Relaxed structures: Pnma GdAlO3(100) on P-4m2 AlInAs2(100) [zincblende (110)]

2 cells of GdAlO3(100) on 3 of AlInAs2(100), with [010] along [011]; the film is strained by −2.2% and −2.9% in the plane and +2.7% along its normal. The learned potential PET-MAD placed the film on the substrate, for up to three pairs of terminations. DFT then relaxed up to 6 Å on each side of the interface, with the rest of the substrate held and the rest of the film rigid, and the same atoms of each slab alone.

The interface (46 Al, 36 As, 28 Gd, 18 In and 84 O atoms), relaxed in r2SCAN+rVV10:
212
Lattice="4.1398 5.8982 0 -8.2796 5.8982 0 0 0 56" pbc="T T F"
As -2.072 4.077 6.577
As 2.068 4.076 6.577
As -2.072 9.975 6.577
In -4.142 5.458 7.232
In -0.002 5.458 7.232
In -4.142 11.356 7.232
As 0.001 1.599 8.823
Al -2.068 2.947 8.759
As -4.139 7.498 8.823
As 0.001 7.498 8.823
Al -6.208 8.846 8.759
Al -2.068 8.846 8.759
As -2.066 4.267 10.881
As 2.074 4.267 10.881
In -4.136 5.884 10.919
In 0.004 5.884 10.919
As -2.066 10.165 10.881
In -4.136 11.782 10.919
As 0 1.601 12.964
Al -2.07 2.949 12.964
Al 2.07 2.949 12.964
As -4.14 7.499 12.964
As 0 7.499 12.964
Al -2.07 8.847 12.964
In 0 0 15.034
As -2.07 4.297 15.034
As 2.07 4.297 15.034
In -4.14 5.898 15.034
In 0 5.898 15.034
As -2.07 10.195 15.034
As 0 1.601 17.104
Al -2.07 2.949 17.104
Al 2.07 2.949 17.104
As -4.14 7.499 17.104
As 0 7.499 17.104
Al -2.07 8.847 17.104
In 0 0 19.174
As -2.07 4.297 19.174
As 2.07 4.297 19.174
In -4.14 5.898 19.174
In 0 5.898 19.174
As -2.07 10.195 19.174
As 0 1.601 21.244
Al -2.07 2.949 21.244
Al 2.07 2.949 21.244
As -4.14 7.499 21.244
As 0 7.499 21.244
Al -2.07 8.847 21.244
In 0 0 23.314
As -2.07 4.297 23.314
As 2.07 4.297 23.314
In -4.14 5.898 23.314
In 0 5.898 23.314
As -2.07 10.195 23.314
Al -2.048 2.928 25.323
As 0.007 1.578 25.375
Al 2.042 2.978 25.413
As -4.178 7.522 25.373
Al -2.065 8.816 25.362
As 0.03 7.466 25.465
As -2.065 4.526 27.192
In 4.08 5.832 27.417
In -4.234 5.915 27.43
As -2.113 10.162 27.398
As 2.077 4.218 27.579
In 0.106 5.934 27.655
Al -2.148 2.903 28.909
As -0.141 1.751 29.26
Al -2.131 8.748 29.395
Al -6.134 8.503 29.512
As -4.077 7.18 29.671
As 0.082 7.605 29.767
O -1.952 9.592 30.905
O -2.124 5.404 31.331
O -6.314 8.507 31.288
O -4.464 11.045 31.377
Gd -4.146 4.555 31.808
Gd 0.094 1.314 32.034
O 0.406 5.596 32.173
Al -3.066 10.254 32.219
O -2.367 3.015 32.252
O -6.292 6.042 32.281
Al -1.044 4.503 32.412
Al 1.038 7.245 32.425
Al -5.164 7.466 32.388
Gd -2.08 7.333 32.523
O -3.861 8.646 32.486
Gd 2.235 4.377 32.649
O -0.017 3.284 33.377
O -4.043 6.238 33.352
O 2.445 6.709 33.432
O -1.627 9.703 33.438
O -0.006 7.701 33.812
O -5.901 8.141 33.934
O -1.687 5.209 33.959
O -4.024 10.745 33.974
Gd -1.972 2.873 34.695
Gd -6.114 5.801 34.682
O 1.8 4.609 34.94
O -2.341 7.558 34.88
Al 1.057 2.924 35.036
Al -3.06 5.867 35.024
Al -1.008 8.835 34.982
O 0.324 1.249 35.128
O -3.776 4.166 35.126
Al 3.156 5.865 35.065
Gd -4.141 8.865 35.298
Gd -0.02 5.912 35.351
O -0.325 3.563 36.143
O -4.449 6.495 36.134
O 2.088 6.981 36.146
O -2.043 9.921 36.153
O -2.037 5.511 36.618
O -0.306 7.954 36.574
O -6.182 8.451 36.614
O -4.452 10.923 36.627
Gd -0.026 1.495 37.428
Gd -4.165 4.444 37.428
O 0.384 5.635 37.63
O -3.756 8.584 37.63
Al -1.003 4.4 37.737
Al -5.143 7.349 37.737
Al 1.067 7.349 37.737
Al -3.073 10.298 37.737
O -2.39 3.165 37.844
O -6.53 6.114 37.844
Gd 2.16 4.359 38.043
Gd -1.98 7.308 38.043
O 0.053 3.285 38.858
O -4.087 6.234 38.858
O 2.482 6.722 38.861
O -1.658 9.671 38.861
O -1.659 5.248 39.32
O 0.053 7.707 39.324
O -5.798 8.197 39.32
O -4.087 10.656 39.324
Gd -1.979 2.883 40.139
Gd -6.119 5.832 40.139
O 1.75 4.64 40.338
O -2.39 7.589 40.338
Al 1.067 2.925 40.445
Al -3.072 5.874 40.445
Al 3.138 5.874 40.444
Al -1.002 8.824 40.444
O 0.385 1.211 40.553
O -3.755 4.16 40.553
Gd -0.026 5.918 40.755
Gd -4.166 8.867 40.755
O -0.346 3.552 41.571
O -4.486 6.501 41.571
O 2.083 6.99 41.568
O -2.057 9.94 41.568
O -2.058 5.517 42.034
O -0.346 7.976 42.029
O -6.198 8.466 42.034
O -4.486 10.925 42.029
Gd -0.026 1.495 42.847
Gd -4.165 4.444 42.847
O 0.384 5.635 43.049
O -3.756 8.584 43.049
Al -1.003 4.4 43.156
Al -5.143 7.349 43.156
Al 1.067 7.349 43.157
Al -3.073 10.298 43.157
O -2.39 3.165 43.264
O -6.53 6.114 43.264
Gd 2.16 4.359 43.463
Gd -1.98 7.308 43.463
O 0.049 3.265 44.246
O -4.091 6.214 44.246
O 2.483 6.728 44.248
O -1.657 9.677 44.248
O -1.669 5.258 44.737
O 0.04 7.693 44.741
O -5.809 8.207 44.737
O -4.1 10.642 44.741
Gd -1.991 2.887 45.503
Gd -6.131 5.836 45.503
O 1.763 4.639 45.761
O -2.377 7.588 45.761
Al 1.066 2.911 45.865
Al -3.073 5.861 45.865
Al 3.148 5.879 45.865
Al -0.991 8.828 45.865
O 0.377 1.206 45.983
O -3.763 4.155 45.983
Gd -0.061 5.942 46.195
Gd -4.201 8.891 46.195
O -0.348 3.572 46.89
O -4.488 6.521 46.89
O 2.059 6.997 46.89
O -2.081 9.946 46.89
O -2.043 5.502 47.476
O -0.311 7.967 47.475
O -6.183 8.451 47.476
O -4.451 10.917 47.475
Gd 0.014 1.473 48.336
Gd -4.126 4.422 48.336
Al -0.947 4.257 48.468
Al -5.087 7.206 48.468
Al 1.219 7.346 48.469
Al -2.921 10.295 48.469
O 0.179 5.77 48.609
O -3.961 8.719 48.609
O -2.379 3.167 48.782
O -6.519 6.117 48.782
Gd 2.042 4.452 48.881
Gd -2.098 7.401 48.881
O 0.269 3.341 49.476
O -3.871 6.291 49.476
O 2.485 6.502 49.475
O -1.655 9.452 49.475

The strained slab of Pnma GdAlO3(100) alone (28 Al, 28 Gd and 84 O atoms), relaxed in r2SCAN+rVV10:
140
Lattice="4.1398 5.8982 0 -8.2796 5.8982 0 0 0 32" pbc="T T F"
O -2.282 5.449 6.92
O -0.341 8.214 6.916
O -6.422 8.398 6.92
O -4.48 11.163 6.916
Gd 0.03 1.448 7.485
Gd -4.11 4.397 7.485
O 0.342 5.66 7.632
O -3.798 8.609 7.632
O -2.121 2.989 7.719
O -6.261 5.938 7.719
Al -1.075 4.548 7.929
Al 0.909 7.373 7.927
Al -5.215 7.497 7.929
Al -3.231 10.322 7.927
Gd 2.116 4.388 8.079
Gd -2.024 7.337 8.079
O 0.03 3.342 8.962
O -4.11 6.291 8.962
O 2.403 6.726 8.962
O -1.736 9.675 8.962
O -1.7 5.221 9.5
O 0.069 7.747 9.498
O -5.84 8.17 9.5
O -4.071 10.696 9.498
Gd -1.952 2.867 10.234
Gd -6.091 5.816 10.233
O 1.793 4.623 10.468
O -2.347 7.572 10.468
O 0.334 1.242 10.634
Al 1.064 2.942 10.566
O -3.806 4.191 10.634
Al -3.075 5.891 10.566
Al 3.125 5.878 10.566
Al -1.015 8.827 10.566
Gd -0.016 5.917 10.908
Gd -4.155 8.867 10.908
O -0.319 3.553 11.707
O -4.459 6.502 11.707
O 2.094 6.989 11.703
O -2.046 9.939 11.703
O -2.047 5.508 12.171
O -0.315 7.977 12.166
O -6.187 8.457 12.171
O -4.455 10.927 12.166
Gd -0.029 1.5 12.983
Gd -4.169 4.449 12.983
O 0.381 5.641 13.185
O -3.759 8.59 13.185
Al -1.006 4.406 13.292
Al -5.146 7.355 13.292
Al 1.064 7.355 13.293
Al -3.076 10.304 13.293
O -2.394 3.171 13.4
O -6.533 6.12 13.4
Gd 2.157 4.364 13.599
Gd -1.983 7.313 13.599
O 0.049 3.291 14.413
O -4.09 6.24 14.413
O 2.479 6.728 14.416
O -1.661 9.677 14.416
O -1.662 5.254 14.876
O 0.049 7.713 14.879
O -5.802 8.203 14.876
O -4.09 10.662 14.879
Gd -1.983 2.889 15.695
Gd -6.122 5.838 15.695
O 1.747 4.646 15.893
O -2.393 7.595 15.893
Al 1.064 2.931 16
Al -3.075 5.88 16
Al 3.135 5.88 16
Al -1.005 8.829 16
O 0.382 1.217 16.108
O -3.758 4.166 16.108
Gd -0.029 5.923 16.31
Gd -4.169 8.873 16.31
O -0.349 3.558 17.127
O -4.489 6.507 17.127
O 2.08 6.996 17.123
O -2.06 9.945 17.123
O -2.062 5.523 17.589
O -0.349 7.981 17.585
O -6.201 8.472 17.589
O -4.489 10.93 17.585
Gd -0.029 1.5 18.402
Gd -4.169 4.449 18.402
O 0.381 5.641 18.604
O -3.759 8.59 18.604
Al -1.006 4.406 18.712
Al -5.146 7.355 18.712
Al 1.064 7.355 18.712
Al -3.076 10.304 18.712
O -2.394 3.171 18.819
O -6.533 6.12 18.819
Gd 2.157 4.364 19.018
Gd -1.983 7.313 19.018
O 0.046 3.271 19.802
O -4.094 6.22 19.802
O 2.48 6.734 19.804
O -1.66 9.683 19.804
O -1.672 5.264 20.293
O 0.037 7.699 20.296
O -5.812 8.213 20.293
O -4.103 10.648 20.296
Gd -1.995 2.893 21.058
Gd -6.134 5.842 21.058
O 1.76 4.644 21.316
O -2.38 7.594 21.316
Al 1.063 2.917 21.421
Al -3.076 5.866 21.421
Al 3.145 5.884 21.42
Al -0.995 8.834 21.42
O 0.374 1.211 21.538
O -3.766 4.16 21.538
Gd -0.064 5.947 21.751
Gd -4.204 8.896 21.751
O -0.352 3.578 22.445
O -4.491 6.527 22.445
O 2.056 7.003 22.445
O -2.084 9.952 22.445
O -2.046 5.508 23.031
O -0.314 7.973 23.03
O -6.186 8.457 23.031
O -4.454 10.922 23.03
Gd 0.011 1.479 23.891
Gd -4.129 4.428 23.891
Al -0.95 4.263 24.023
Al -5.09 7.212 24.023
Al 1.215 7.351 24.024
Al -2.924 10.3 24.024
O 0.176 5.776 24.164
O -3.964 8.725 24.164
O -2.382 3.173 24.337
O -6.522 6.122 24.337
Gd 2.039 4.458 24.437
Gd -2.101 7.407 24.437
O 0.266 3.347 25.031
O -3.874 6.296 25.031
O 2.481 6.508 25.031
O -1.659 9.457 25.031

The interface (46 Al, 36 As, 28 Gd, 18 In and 84 O atoms), relaxed in r2SCAN+rVV10:
212
Lattice="4.1398 5.8982 0 -8.2796 5.8982 0 0 0 57.6" pbc="T T F"
As -0.004 1.471 7.141
As -4.144 7.369 7.141
As -0.004 7.369 7.141
Al -2.074 2.555 7.884
Al -6.213 8.454 7.884
Al -2.074 8.454 7.884
In 0.002 0.035 9.373
In -4.138 5.933 9.373
In 0.002 5.933 9.373
As -2.07 4.321 9.551
As 2.07 4.321 9.551
As -2.069 10.219 9.551
As 0 1.577 11.538
As -4.14 7.475 11.538
As 0 7.475 11.538
Al -2.07 2.933 11.593
Al -6.21 8.831 11.593
Al -2.07 8.831 11.593
In 0 0 13.636
As -2.07 4.297 13.636
As 2.07 4.297 13.636
In -4.14 5.898 13.636
In 0 5.898 13.636
As -2.07 10.195 13.636
As 0 1.601 15.706
Al -2.07 2.949 15.706
Al 2.07 2.949 15.706
As -4.14 7.499 15.706
As 0 7.499 15.706
Al -2.07 8.847 15.706
In 0 0 17.776
As -2.07 4.297 17.776
As 2.07 4.297 17.776
In -4.14 5.898 17.776
In 0 5.898 17.776
As -2.07 10.195 17.776
As 0 1.601 19.846
Al -2.07 2.949 19.846
Al 2.07 2.949 19.846
As -4.14 7.499 19.846
As 0 7.499 19.846
Al -2.07 8.847 19.846
In 0 0 21.916
As -2.07 4.297 21.916
As 2.07 4.297 21.916
In -4.14 5.898 21.916
In 0 5.898 21.916
As -2.07 10.195 21.916
As 0 1.601 23.986
Al -2.07 2.949 23.986
Al 2.07 2.949 23.986
As -4.14 7.499 23.986
As 0 7.499 23.986
Al -2.07 8.847 23.986
As 2.056 4.345 25.999
In -8.265 5.907 26.032
In -4.112 5.883 26.042
As -2.043 10.191 26.032
As -2.066 4.289 26.065
In -0.017 5.962 26.15
As -0.051 1.789 28.032
Al -6.123 8.845 28.002
As -4.063 7.534 28.063
Al -1.999 8.839 28.098
Al -2.195 3.035 28.197
As 0.019 7.389 28.398
In -4.25 11.511 29.48
As -6.204 4.424 29.975
In -4.161 5.963 30.124
As 2.299 3.891 30.209
As -2.226 4.253 30.345
In 0.189 5.341 30.253
O 1.112 5.944 32.282
O -4.686 6.147 32.277
O -0.562 3.14 32.436
O -2.885 8.725 32.468
Gd -2.516 2.224 32.746
Gd -6.633 4.939 32.822
O -0.681 0.741 33.221
O -2.161 6.283 33.207
O 1.89 3.401 33.28
O -4.74 3.71 33.271
Al 2.478 5.103 33.394
Al -3.581 5.191 33.417
Al 0.521 2.209 33.473
Al -1.619 7.984 33.481
Gd -4.597 8.023 33.606
Gd -0.431 4.999 33.667
O -2.502 3.947 34.408
O -6.672 6.875 34.364
O -0.099 7.406 34.429
O -4.254 10.337 34.387
O -0.112 2.885 35.043
O 1.634 5.458 34.968
O -4.255 5.887 34.956
O -2.472 8.384 35.037
Gd -0.385 0.554 35.701
Gd -4.507 3.526 35.715
O -4.916 8.225 35.942
O -0.767 5.269 35.971
Al -5.641 6.529 36.041
Al -1.49 3.566 36.083
O -6.358 4.84 36.147
Al 0.574 6.549 36.052
Al -3.561 9.479 36.058
O -2.216 1.884 36.179
Gd 1.563 3.626 36.404
Gd -2.579 6.566 36.413
O -2.879 4.208 37.191
O -7.023 7.155 37.177
O -0.474 7.642 37.19
O -4.609 10.586 37.18
O -0.468 3.217 37.68
O 1.262 5.674 37.656
O -4.605 6.161 37.654
O -2.887 8.63 37.669
Gd -2.591 2.151 38.478
Gd -6.731 5.1 38.478
O 1.958 3.343 38.68
O -2.181 6.292 38.68
Al 0.572 2.108 38.787
Al -3.568 5.057 38.787
Al 2.642 5.057 38.787
Al -1.498 8.006 38.787
O -0.816 0.873 38.894
O -4.956 3.822 38.894
Gd -0.405 5.015 39.094
Gd -4.545 7.964 39.094
O -2.513 3.942 39.907
O -6.653 6.891 39.907
O -0.083 7.379 39.911
O -4.223 10.328 39.911
O -0.084 2.956 40.37
O 1.627 5.415 40.374
O -4.224 5.905 40.37
O -2.513 8.364 40.374
Gd -0.405 0.59 41.189
Gd -4.545 3.539 41.189
O -0.815 5.297 41.388
O -4.955 8.246 41.388
Al -1.498 3.582 41.495
Al -5.638 6.531 41.495
Al 0.573 6.531 41.495
Al -3.567 9.48 41.495
O -2.18 1.868 41.603
O -6.32 4.817 41.603
Gd 1.549 3.625 41.805
Gd -2.591 6.574 41.805
O -2.911 4.209 42.621
O -7.051 7.158 42.621
O -0.482 7.647 42.618
O -4.622 10.596 42.618
O -0.484 3.224 43.084
O 1.229 5.683 43.08
O -4.624 6.173 43.084
O -2.911 8.632 43.08
Gd -2.591 2.151 43.897
Gd -6.731 5.1 43.897
O 1.958 3.343 44.099
O -2.181 6.292 44.099
Al 0.572 2.108 44.206
Al -3.568 5.057 44.206
Al 2.642 5.057 44.207
Al -1.498 8.006 44.207
O -0.816 0.873 44.314
O -4.956 3.822 44.314
Gd -0.405 5.015 44.513
Gd -4.545 7.964 44.513
O -2.517 3.922 45.296
O -6.656 6.871 45.296
O -0.082 7.385 45.298
O -4.222 10.334 45.298
O -0.095 2.966 45.787
O 1.615 5.401 45.791
O -4.234 5.915 45.787
O -2.525 8.35 45.791
Gd -0.417 0.595 46.553
Gd -4.557 3.544 46.553
O -0.802 5.295 46.81
O -4.942 8.245 46.81
Al -1.499 3.568 46.915
Al -5.638 6.517 46.915
Al 0.583 6.535 46.915
Al -3.557 9.485 46.915
O -2.188 1.862 47.033
O -6.328 4.811 47.033
Gd 1.513 3.649 47.246
Gd -2.627 6.598 47.246
O -2.913 4.229 47.94
O -7.053 7.178 47.94
O -0.506 7.654 47.94
O -4.646 10.603 47.94
O -0.469 3.21 48.526
O 1.264 5.675 48.525
O -4.608 6.159 48.526
O -2.876 8.624 48.525
Gd -2.551 2.13 49.386
Gd -6.691 5.079 49.386
Al 0.627 1.965 49.518
Al -3.512 4.914 49.518
Al 2.793 5.053 49.519
Al -1.347 8.002 49.519
O 1.753 3.477 49.659
O -2.386 6.426 49.659
O -0.805 0.875 49.831
O -4.944 3.824 49.831
Gd -0.523 5.109 49.931
Gd -4.663 8.058 49.931
O -2.296 3.998 50.526
O -6.436 6.947 50.526
O -0.081 7.159 50.526
O -4.221 10.108 50.526
